Relaxed structures from a DFT study of SiMe3(NHSiMe3) adsorbed on Mo(110), with half a layer of O in threefold hollows (2×1)

They can include metastable forms and reference structures, such as a clean host or a free molecule. Learned potentials proposed many of the starting structures, and made any amorphous part.

A slab (C6H19Mo64NO8Si2), relaxed in r2SCAN+rVV10 with the first 32 atoms held:
100
Lattice="10.8912 0 0 -3.6304 10.2683 0 0 0 32" pbc="T T F"
Mo 0.908 1.284 5
Mo 3.63 1.284 5
Mo 6.353 1.284 5
Mo 9.076 1.284 5
Mo 0 3.851 5
Mo 2.723 3.851 5
Mo 5.446 3.851 5
Mo 8.168 3.851 5
Mo -0.908 6.418 5
Mo 1.815 6.418 5
Mo 4.538 6.418 5
Mo 7.261 6.418 5
Mo -1.815 8.985 5
Mo 0.908 8.985 5
Mo 3.63 8.985 5
Mo 6.353 8.985 5
Mo 0 0 7.223
Mo 2.723 0 7.223
Mo 5.446 0 7.223
Mo 8.168 0 7.223
Mo -0.908 2.567 7.223
Mo 1.815 2.567 7.223
Mo 4.538 2.567 7.223
Mo 7.261 2.567 7.223
Mo -1.815 5.134 7.223
Mo 0.908 5.134 7.223
Mo 3.63 5.134 7.223
Mo 6.353 5.134 7.223
Mo -2.723 7.701 7.223
Mo 0 7.701 7.223
Mo 2.723 7.701 7.223
Mo 5.446 7.701 7.223
Mo 3.612 1.298 9.43
Mo 9.057 1.298 9.43
Mo 2.704 3.866 9.43
Mo 8.15 3.865 9.43
Mo 1.798 6.432 9.431
Mo 7.242 6.431 9.429
Mo 0.89 9 9.43
Mo 6.334 9 9.428
Mo 0.904 1.291 9.483
Mo 6.346 1.291 9.488
Mo -0.004 3.859 9.485
Mo 5.438 3.86 9.486
Mo -0.911 6.425 9.483
Mo 4.531 6.426 9.486
Mo -1.82 8.992 9.483
Mo 3.622 8.994 9.488
Mo 5.335 0.08 11.64
Mo 10.777 0.081 11.632
Mo 9.872 2.641 11.63
Mo 4.43 2.651 11.626
Mo 3.519 5.21 11.638
Mo 8.962 5.214 11.633
Mo 2.612 7.787 11.631
Mo 8.055 7.776 11.628
Mo 1.831 2.536 11.695
Mo 7.279 2.535 11.7
Mo 0.922 5.104 11.695
Mo 6.376 5.101 11.698
Mo 0.016 7.669 11.69
Mo 5.464 7.672 11.693
Mo -0.896 10.242 11.691
Mo 4.56 10.238 11.698
O 1.304 0.913 12.813
O 6.765 0.913 12.821
O 0.393 3.476 12.809
O 5.84 3.478 12.817
O -0.509 6.047 12.812
O 4.952 6.049 12.808
O -1.422 8.608 12.804
O 4.036 8.615 12.825
H 2.565 5.707 13.948
H 0.582 10.005 13.901
C 4.186 0.163 14.919
H 2.89 8.799 14.941
H 3.206 0.628 15.049
H 4.96 0.933 14.975
C 2.52 5.354 14.993
H -0.651 7.348 15.04
H 5.21 7.423 14.978
H 3.145 4.461 15.078
H 1.479 5.076 15.181
N 2.33 8.255 15.588
C 4.941 7.001 15.948
C -0.553 7.79 16.034
H 5.472 6.052 16.05
Si 3.094 6.779 16.083
Si 0.858 9.009 16.106
H -1.501 8.279 16.276
H -0.416 6.975 16.75
H 5.301 7.68 16.725
C 2.625 6.364 17.845
C 0.978 9.704 17.839
H 5.439 0.14 17.925
H 1.545 6.271 17.98
H 3.071 5.409 18.132
H 0.06 10.231 18.111
H 2.989 7.124 18.54
H 1.134 8.912 18.575

A slab (C6H19Mo64NO8Si2), relaxed in r2SCAN+rVV10 with the first 32 atoms held:
100
Lattice="10.8912 0 0 -3.6304 10.2683 0 0 0 32" pbc="T T F"
Mo 0.908 1.284 5
Mo 3.63 1.284 5
Mo 6.353 1.284 5
Mo 9.076 1.284 5
Mo 0 3.851 5
Mo 2.723 3.851 5
Mo 5.446 3.851 5
Mo 8.168 3.851 5
Mo -0.908 6.418 5
Mo 1.815 6.418 5
Mo 4.538 6.418 5
Mo 7.261 6.418 5
Mo -1.815 8.985 5
Mo 0.908 8.985 5
Mo 3.63 8.985 5
Mo 6.353 8.985 5
Mo 0 0 7.223
Mo 2.723 0 7.223
Mo 5.446 0 7.223
Mo 8.168 0 7.223
Mo -0.908 2.567 7.223
Mo 1.815 2.567 7.223
Mo 4.538 2.567 7.223
Mo 7.261 2.567 7.223
Mo -1.815 5.134 7.223
Mo 0.908 5.134 7.223
Mo 3.63 5.134 7.223
Mo 6.353 5.134 7.223
Mo -2.723 7.701 7.223
Mo 0 7.701 7.223
Mo 2.723 7.701 7.223
Mo 5.446 7.701 7.223
Mo 3.611 1.3 9.429
Mo 9.057 1.301 9.427
Mo 2.704 3.864 9.431
Mo 8.15 3.865 9.43
Mo 1.797 6.432 9.432
Mo 7.244 6.431 9.431
Mo 0.889 8.999 9.431
Mo 6.336 8.998 9.428
Mo 0.902 1.292 9.483
Mo 6.346 1.292 9.484
Mo -0.005 3.859 9.485
Mo 5.441 3.859 9.486
Mo -0.913 6.427 9.487
Mo 4.532 6.427 9.487
Mo -1.82 8.991 9.486
Mo 3.625 8.992 9.483
Mo 5.338 0.086 11.623
Mo 10.783 0.084 11.622
Mo 4.428 2.649 11.636
Mo 9.873 2.647 11.633
Mo 3.517 5.207 11.63
Mo 8.964 5.209 11.634
Mo 2.61 7.778 11.639
Mo 8.054 7.778 11.643
Mo 1.834 2.536 11.701
Mo 7.279 2.537 11.7
Mo 0.923 5.101 11.696
Mo 6.372 5.1 11.697
Mo 0.014 7.673 11.694
Mo 5.463 7.669 11.684
Mo -0.888 10.24 11.697
Mo 4.559 10.239 11.69
O 1.302 0.911 12.812
O 6.752 0.909 12.812
O 0.394 3.478 12.813
O 5.842 3.479 12.817
O -0.511 6.044 12.813
O 4.938 6.04 12.819
O -1.408 8.621 12.812
O 4.052 8.62 12.804
H 1.66 7.591 13.884
H 6.767 8.097 14.073
H 2.36 4.849 14.683
H 2.012 9.05 14.838
H 4.555 6.498 14.855
C 1.603 8.038 14.896
H 4.639 10.101 14.95
H 7.302 6.766 15.115
C 7.003 7.818 15.114
H 0.539 8.086 15.145
H 7.866 8.421 15.406
H 0.937 5.076 15.691
C 2.026 5.164 15.68
N 4.288 7.003 15.696
Si 2.601 6.907 16.029
C 4.954 9.908 15.979
H 9.391 0.335 16.226
Si 5.502 8.13 16.196
H 2.439 4.45 16.396
H 4.107 10.152 16.627
C 2.277 7.416 17.795
H 1.21 7.362 18.02
C 5.969 7.862 17.986
H 2.598 8.443 17.985
H 6.322 6.842 18.15
H 6.762 8.55 18.292
H 2.803 6.764 18.496
H 5.116 8.028 18.648

A slab (C6H19Mo64NO8Si2), relaxed in r2SCAN+rVV10 with the first 32 atoms held:
100
Lattice="10.8912 0 0 -3.6304 10.2683 0 0 0 32" pbc="T T F"
Mo 0.908 1.284 5
Mo 3.63 1.284 5
Mo 6.353 1.284 5
Mo 9.076 1.284 5
Mo 0 3.851 5
Mo 2.723 3.851 5
Mo 5.446 3.851 5
Mo 8.168 3.851 5
Mo -0.908 6.418 5
Mo 1.815 6.418 5
Mo 4.538 6.418 5
Mo 7.261 6.418 5
Mo -1.815 8.985 5
Mo 0.908 8.985 5
Mo 3.63 8.985 5
Mo 6.353 8.985 5
Mo 0 0 7.223
Mo 2.723 0 7.223
Mo 5.446 0 7.223
Mo 8.168 0 7.223
Mo -0.908 2.567 7.223
Mo 1.815 2.567 7.223
Mo 4.538 2.567 7.223
Mo 7.261 2.567 7.223
Mo -1.815 5.134 7.223
Mo 0.908 5.134 7.223
Mo 3.63 5.134 7.223
Mo 6.353 5.134 7.223
Mo -2.723 7.701 7.223
Mo 0 7.701 7.223
Mo 2.723 7.701 7.223
Mo 5.446 7.701 7.223
Mo 3.611 1.298 9.429
Mo 9.059 1.297 9.43
Mo 2.704 3.865 9.429
Mo 8.15 3.866 9.43
Mo 1.796 6.432 9.431
Mo 7.242 6.431 9.43
Mo 0.888 8.999 9.429
Mo 6.336 9 9.431
Mo 0.901 1.291 9.488
Mo 6.349 1.292 9.482
Mo -0.008 3.86 9.486
Mo 5.442 3.858 9.486
Mo -0.914 6.426 9.486
Mo 4.535 6.425 9.484
Mo -1.823 8.995 9.486
Mo 3.626 8.992 9.483
Mo 5.33 0.08 11.627
Mo 10.78 0.079 11.646
Mo 4.428 2.643 11.63
Mo 9.876 2.647 11.627
Mo 3.518 5.214 11.631
Mo 8.969 5.216 11.635
Mo 2.612 7.778 11.631
Mo 8.06 7.785 11.626
Mo 1.837 2.537 11.696
Mo 7.281 2.537 11.693
Mo 0.93 5.104 11.698
Mo 6.369 5.106 11.699
Mo 0.019 7.67 11.7
Mo 5.463 7.669 11.695
Mo -0.886 10.237 11.699
Mo 4.55 10.238 11.687
O 1.32 0.92 12.814
O 6.75 0.912 12.809
O 0.399 3.478 12.812
O 5.845 3.468 12.819
O -0.498 6.05 12.817
O 4.933 6.047 12.814
O -1.421 8.613 12.815
O 4.028 8.611 12.809
H 7.995 4.959 13.914
H 9.439 0.21 14.007
C 7.701 5.282 14.928
H 6.611 5.353 14.943
H 2.875 9.907 14.929
H 7.025 2.466 14.967
C 9.749 0.231 15.066
H -0.27 0.887 15.123
H -0.261 3.924 15.09
H 8.126 6.276 15.091
H 6.424 9.485 15.334
N 7.839 2.45 15.572
C 3.237 9.965 15.956
Si 8.313 0.865 16.099
Si 8.38 4.004 16.122
C -0.647 4.079 16.101
H 3.526 8.955 16.26
H -0.3 5.056 16.447
H 6.042 0.018 16.596
H -0.196 3.324 16.75
C 7.757 4.423 17.836
C 8.888 0.925 17.879
H 6.667 4.355 17.886
H 9.71 1.626 18.039
H 8.043 5.44 18.115
H 5.611 10.205 18.186
H 8.071 1.208 18.547
H 8.167 3.746 18.589

A slab (C6H19Mo64NO8Si2), relaxed in r2SCAN+rVV10 with the first 32 atoms held:
100
Lattice="10.8912 0 0 -3.6304 10.2683 0 0 0 32" pbc="T T F"
Mo 0.908 1.284 5
Mo 3.63 1.284 5
Mo 6.353 1.284 5
Mo 9.076 1.284 5
Mo 0 3.851 5
Mo 2.723 3.851 5
Mo 5.446 3.851 5
Mo 8.168 3.851 5
Mo -0.908 6.418 5
Mo 1.815 6.418 5
Mo 4.538 6.418 5
Mo 7.261 6.418 5
Mo -1.815 8.985 5
Mo 0.908 8.985 5
Mo 3.63 8.985 5
Mo 6.353 8.985 5
Mo 0 0 7.223
Mo 2.723 0 7.223
Mo 5.446 0 7.223
Mo 8.168 0 7.223
Mo -0.908 2.567 7.223
Mo 1.815 2.567 7.223
Mo 4.538 2.567 7.223
Mo 7.261 2.567 7.223
Mo -1.815 5.134 7.223
Mo 0.908 5.134 7.223
Mo 3.63 5.134 7.223
Mo 6.353 5.134 7.223
Mo -2.723 7.701 7.223
Mo 0 7.701 7.223
Mo 2.723 7.701 7.223
Mo 5.446 7.701 7.223
Mo 3.612 1.299 9.429
Mo 9.057 1.298 9.43
Mo 2.702 3.865 9.429
Mo 8.15 3.863 9.429
Mo 1.795 6.432 9.429
Mo 7.244 6.433 9.432
Mo 0.888 9 9.429
Mo 6.336 8.999 9.432
Mo 0.903 1.293 9.486
Mo 6.347 1.292 9.486
Mo -0.008 3.859 9.485
Mo 5.442 3.858 9.483
Mo -0.916 6.427 9.486
Mo 4.53 6.425 9.482
Mo -1.822 8.992 9.488
Mo 3.625 8.993 9.484
Mo 5.339 0.078 11.633
Mo 10.782 0.081 11.629
Mo 4.426 2.646 11.628
Mo 9.87 2.646 11.635
Mo 3.51 5.209 11.628
Mo 8.963 5.208 11.633
Mo 2.606 7.785 11.63
Mo 1.832 2.538 11.698
Mo 7.279 2.535 11.699
Mo 0.919 5.105 11.696
Mo 6.364 5.099 11.682
Mo 0.02 7.672 11.696
Mo 5.455 7.673 11.688
Mo 8.052 7.775 11.652
Mo -0.888 10.241 11.695
Mo 4.557 10.24 11.7
O 1.303 0.913 12.811
O 6.747 0.913 12.816
O 0.393 3.482 12.813
O 5.846 3.478 12.823
O 4.935 6.046 12.797
O -0.512 6.053 12.813
O -1.4 8.628 12.812
O 4.028 8.614 12.812
H 7.285 6.99 13.9
H 3.048 4.21 14.164
H 8.458 4.294 14.523
H 5.778 4.231 14.908
C 7.19 7.325 14.949
H 3.584 7.107 14.954
H 6.271 7.913 15.024
H 3.398 2.859 15.25
C 3.026 3.888 15.215
H 8.048 7.966 15.165
H 1.977 3.88 15.519
C 8.605 4.711 15.529
H -1.354 5.279 15.503
N 5.71 4.835 15.722
Si 7.135 5.762 16.006
C 3.477 6.803 15.999
H 8.73 3.864 16.208
Si 4.073 5.046 16.25
H 2.425 6.906 16.279
H 4.043 7.515 16.606
C 7.199 6.288 17.796
H 8.116 6.847 18
C 3.89 4.608 18.058
H 6.359 6.938 18.054
H 4.208 3.58 18.247
H 2.85 4.705 18.38
H 7.172 5.425 18.464
H 4.492 5.262 18.692

A slab (C6H19Mo64NO8Si2), relaxed in rev-vdW-DF2 with the first 32 atoms held:
100
Lattice="10.9054 0 0 -3.6351 10.2817 0 0 0 32.0416" pbc="T T F"
Mo 0.909 1.286 5.007
Mo 3.635 1.286 5.007
Mo 6.361 1.286 5.007
Mo 9.088 1.286 5.007
Mo 0 3.856 5.007
Mo 2.727 3.856 5.007
Mo 5.453 3.856 5.007
Mo 8.179 3.856 5.007
Mo -0.909 6.426 5.007
Mo 1.817 6.426 5.007
Mo 4.544 6.426 5.007
Mo 7.27 6.426 5.007
Mo -1.817 8.997 5.007
Mo 0.909 8.997 5.007
Mo 3.635 8.997 5.007
Mo 6.361 8.997 5.007
Mo 0 0 7.232
Mo 2.727 0 7.232
Mo 5.453 0 7.232
Mo 8.179 0 7.232
Mo -0.909 2.57 7.232
Mo 1.817 2.57 7.232
Mo 4.544 2.57 7.232
Mo 7.27 2.57 7.232
Mo -1.817 5.141 7.232
Mo 0.909 5.141 7.232
Mo 3.635 5.141 7.232
Mo 6.361 5.141 7.232
Mo -2.727 7.711 7.232
Mo 0 7.711 7.232
Mo 2.727 7.711 7.232
Mo 5.453 7.711 7.232
Mo 3.616 1.3 9.441
Mo 9.067 1.301 9.44
Mo 2.707 3.872 9.441
Mo 8.159 3.871 9.44
Mo 1.798 6.441 9.442
Mo 7.25 6.441 9.44
Mo 0.891 9.012 9.442
Mo 6.341 9.013 9.439
Mo 0.903 1.293 9.496
Mo 6.353 1.293 9.499
Mo -0.006 3.864 9.497
Mo 5.445 3.865 9.496
Mo -0.914 6.434 9.496
Mo 4.535 6.435 9.497
Mo -1.824 9.004 9.495
Mo 3.626 9.006 9.5
Mo 10.789 0.087 11.648
Mo 4.433 2.659 11.641
Mo 9.882 2.653 11.645
Mo 8.972 5.227 11.648
Mo 8.061 7.795 11.645
Mo 5.337 0.085 11.658
Mo 1.826 2.546 11.706
Mo 7.281 2.548 11.708
Mo 0.915 5.116 11.705
Mo 6.374 5.117 11.707
Mo 3.519 5.224 11.651
Mo 0.008 7.685 11.702
Mo 5.462 7.692 11.703
Mo 2.612 7.799 11.652
Mo -0.906 10.26 11.699
Mo 4.556 10.259 11.707
O 1.31 0.918 12.837
O 6.78 0.924 12.841
O 0.397 3.485 12.833
O 5.851 3.489 12.839
O -0.508 6.059 12.837
O 4.958 6.064 12.831
O -1.419 8.626 12.83
O 4.043 8.633 12.851
H 0.691 9.94 13.988
H 2.716 5.392 14.111
C 4.361 0.067 15.022
H 2.995 8.578 14.997
H 5.18 0.801 15.067
H 5.316 7.054 15.115
H -0.635 7.331 15.134
H 3.405 0.586 15.198
C 2.553 5.133 15.177
H 1.474 4.941 15.297
H 3.099 4.198 15.382
N 2.424 8.073 15.681
C 5.01 6.742 16.124
C -0.494 7.745 16.144
Si 3.145 6.582 16.233
Si 0.981 8.903 16.205
H 5.506 5.782 16.337
H -1.418 8.275 16.424
H -0.376 6.9 16.841
H 5.381 7.486 16.845
C 1.144 9.607 17.942
C 2.635 6.231 18.008
H 2.019 10.271 18.017
H 1.543 6.174 18.131
H 0.249 10.194 18.207
H 3.05 5.261 18.324
H 3.017 7 18.696
H 1.256 8.814 18.695

A slab (C6H19Mo64NO8Si2), relaxed in vdW-DF2 with the first 32 atoms held:
100
Lattice="11.1831 0 0 -3.7277 10.5435 0 0 0 32.8576" pbc="T T F"
Mo 0.932 1.318 5.134
Mo 3.727 1.318 5.134
Mo 6.523 1.318 5.134
Mo 9.319 1.318 5.134
Mo 0 3.954 5.134
Mo 2.796 3.954 5.134
Mo 5.592 3.954 5.134
Mo 8.387 3.954 5.134
Mo -0.932 6.59 5.134
Mo 1.864 6.59 5.134
Mo 4.66 6.59 5.134
Mo 7.456 6.59 5.134
Mo -1.864 9.226 5.134
Mo 0.932 9.226 5.134
Mo 3.727 9.226 5.134
Mo 6.523 9.226 5.134
Mo 0 0 7.417
Mo 2.796 0 7.417
Mo 5.592 0 7.417
Mo 8.387 0 7.417
Mo -0.932 2.636 7.417
Mo 1.864 2.636 7.417
Mo 4.66 2.636 7.417
Mo 7.456 2.636 7.417
Mo -1.864 5.272 7.417
Mo 0.932 5.272 7.417
Mo 3.727 5.272 7.417
Mo 6.523 5.272 7.417
Mo -2.796 7.907 7.417
Mo 0 7.907 7.417
Mo 2.796 7.907 7.417
Mo 5.592 7.907 7.417
Mo 0.929 1.326 9.74
Mo 3.707 1.335 9.68
Mo 6.519 1.326 9.742
Mo 9.298 1.335 9.683
Mo -0.002 3.962 9.74
Mo 2.775 3.97 9.682
Mo 5.588 3.962 9.74
Mo 8.367 3.97 9.683
Mo -0.934 6.597 9.74
Mo 1.843 6.607 9.682
Mo 4.655 6.598 9.74
Mo 7.435 6.606 9.683
Mo -1.867 9.233 9.739
Mo 0.913 9.242 9.682
Mo 3.724 9.234 9.743
Mo 6.503 9.243 9.683
Mo 5.459 0.088 11.944
Mo 11.049 0.086 11.949
Mo 4.53 2.723 11.942
Mo 10.118 2.718 11.946
Mo 3.594 5.357 11.942
Mo 9.185 5.358 11.948
Mo 2.664 7.995 11.949
Mo 8.253 7.992 11.946
Mo 1.895 2.597 12.011
Mo 7.487 2.598 12.015
Mo 0.959 5.233 12.008
Mo 6.557 5.234 12.014
Mo 0.031 7.867 12.007
Mo 5.622 7.874 12.011
Mo -0.907 10.507 12.001
Mo 4.692 10.504 12.016
O 1.343 0.927 13.133
O 6.942 0.931 13.136
O 0.407 3.562 13.13
O 5.996 3.564 13.136
O -0.521 6.2 13.134
O 5.077 6.203 13.128
O -1.452 8.834 13.129
O 4.137 8.836 13.151
H 0.672 10.271 14.532
H 2.849 5.425 14.636
H 5.354 7.169 15.514
H 3.04 8.761 15.491
C 4.524 0.061 15.571
H 5.381 0.74 15.602
H -0.619 7.596 15.554
H 1.488 5.182 15.735
C 2.578 5.279 15.689
H 3.626 0.627 15.837
H 3.019 4.33 16.013
N 2.477 8.257 16.173
C 5.081 6.894 16.536
C -0.473 7.953 16.577
Si 3.206 6.751 16.715
Si 1.026 9.101 16.702
H 5.574 5.942 16.761
H -1.388 8.469 16.886
H -0.36 7.076 17.223
H 5.483 7.652 17.215
C 2.738 6.414 18.52
C 1.173 9.734 18.483
H 2.05 10.377 18.598
H 1.656 6.344 18.661
H 3.168 5.46 18.841
H 0.289 10.321 18.755
H 3.116 7.192 19.188
H 1.26 8.917 19.202
